Relaxed structures: Ge0.875Sn0.125/Si0.90625Sn0.09375 on Ge0.96875Sn0.03125(001)

Each layer is strained to the substrate's lattice, and an alloy is one quasirandom cell.

Bulk Si0.90625Sn0.09375, strained in its (001) plane (29 Si and 3 Sn atoms), relaxed in r2SCAN+rVV10:
32
Lattice="8.0299 0 0 0 8.0299 0 0 0 10.837" pbc="T T T"
Si 0.022 4.032 0.706
Si 0.044 8.025 0.732
Si 3.978 0.098 0.827
Si 3.994 3.922 0.799
Si 6.039 0.021 2.065
Si 1.992 4.016 2.086
Si 6.037 3.993 2.059
Si 1.993 8.029 2.089
Si 1.989 1.987 3.388
Si 6.041 2.008 3.414
Si 2.008 6.04 3.362
Si 6.02 6.019 3.383
Si 0.02 1.989 4.709
Si 3.993 1.989 4.716
Si 0.038 6.032 4.684
Si 3.974 6.031 4.689
Si 0.131 4.007 5.947
Si 3.877 4.026 5.979
Si 0.022 8.029 6.037
Si 3.996 8.004 6.067
Sn 6.038 4.103 7.331
Si 6.046 7.945 7.324
Si 1.986 0.01 7.423
Si 1.982 3.999 7.416
Si 1.895 6.023 8.705
Si 1.998 2.003 8.812
Si 6.152 6.148 8.801
Sn 6.016 1.899 8.911
Si 0.031 6.05 10.181
Sn 4.001 6.043 10.178
Si 0.131 1.998 10.281
Si 3.872 1.994 10.289

A superlattice of the two layers (43 Ge, 45 Si and 8 Sn atoms), relaxed in r2SCAN:
96
Lattice="8.0299 0 0 0 8.0299 0 0 0 33.7581" pbc="T T T"
Ge 4.03 0.002 0.71
Ge 4.042 4.015 0.702
Ge 8.001 4.051 0.691
Ge 8.017 7.995 0.699
Ge 1.996 4.046 2.074
Ge 1.998 7.999 2.12
Ge 6.034 4.029 2.166
Ge 6.035 8.012 2.159
Ge 1.924 2.033 3.446
Ge 6.109 2.003 3.555
Ge 2.024 5.994 3.572
Ge 6.01 6.021 3.628
Ge 0.053 2.027 5.003
Sn 3.967 2.022 5.019
Ge 0.026 6.003 5.005
Ge 3.991 5.994 5.072
Ge 0.106 8.021 6.391
Ge 0.027 4.025 6.48
Ge 3.892 7.953 6.517
Ge 3.998 4.073 6.604
Sn 6.052 0.052 7.917
Ge 6.063 3.986 7.934
Ge 1.975 4.046 8.014
Ge 1.96 7.992 8.001
Ge 1.925 2.003 9.392
Ge 6.119 2.104 9.466
Ge 1.984 6.02 9.513
Sn 6.023 5.951 9.603
Ge 0.029 2.03 10.956
Sn 4 2.024 10.965
Ge 0.107 6.01 11.056
Ge 3.893 6.006 11.078
Ge 0.025 0.005 12.417
Ge 0.052 4.016 12.449
Ge 3.991 7.968 12.529
Ge 3.965 4.074 12.562
Ge 6.059 4.048 13.869
Ge 1.97 8.024 13.931
Ge 6.059 7.993 13.876
Ge 1.969 4.02 13.975
Ge 6.112 2.01 15.241
Ge 1.916 1.997 15.337
Ge 1.979 6.031 15.399
Ge 6.052 6.015 15.361
Sn 4.045 2.006 16.798
Ge 7.999 2.005 16.805
Ge 4.029 6.019 16.798
Ge 8.017 6.02 16.843
Si 8.006 0.002 18.196
Si 8.017 4.007 18.208
Si 4.028 4.105 18.264
Si 4.041 7.934 18.251
Si 2.001 4.022 19.534
Si 2.002 8.017 19.485
Si 6.031 4.033 19.574
Si 6.031 8.004 19.578
Si 2.023 1.974 20.821
Si 1.986 6.048 20.824
Si 6.01 2.004 20.883
Si 6.043 6.017 20.932
Si 0.03 1.981 22.151
Si 3.988 1.983 22.21
Si 0.054 6.034 22.205
Si 3.959 6.034 22.178
Si 0.142 3.988 23.436
Si 0.029 0.012 23.533
Si 3.87 4.025 23.475
Si 3.99 8.004 23.569
Sn 6.041 4.097 24.831
Si 6.048 7.952 24.83
Si 1.987 0.016 24.932
Si 1.982 3.991 24.923
Si 1.893 6.022 26.211
Si 2.001 2.002 26.331
Si 6.155 6.149 26.311
Sn 6.015 1.898 26.437
Sn 3.996 6.047 27.7
Si 0.039 6.053 27.7
Si 0.141 1.996 27.809
Si 3.864 1.991 27.82
Si 0.03 4.036 29.069
Si 0.06 8.023 29.109
Si 3.961 0.1 29.209
Si 3.988 3.922 29.166
Si 6.041 0.029 30.413
Si 6.04 3.991 30.412
Si 1.991 4.023 30.473
Si 1.99 8.028 30.523
Si 6.016 6.027 31.714
Si 1.979 2.019 31.815
Si 6.054 2.007 31.774
Si 2.013 6.015 31.806
Si 4.029 2.011 33.086
Si 8.018 2.01 33.137
Si 4.039 6.022 33.091
Si 8.005 6.022 33.055
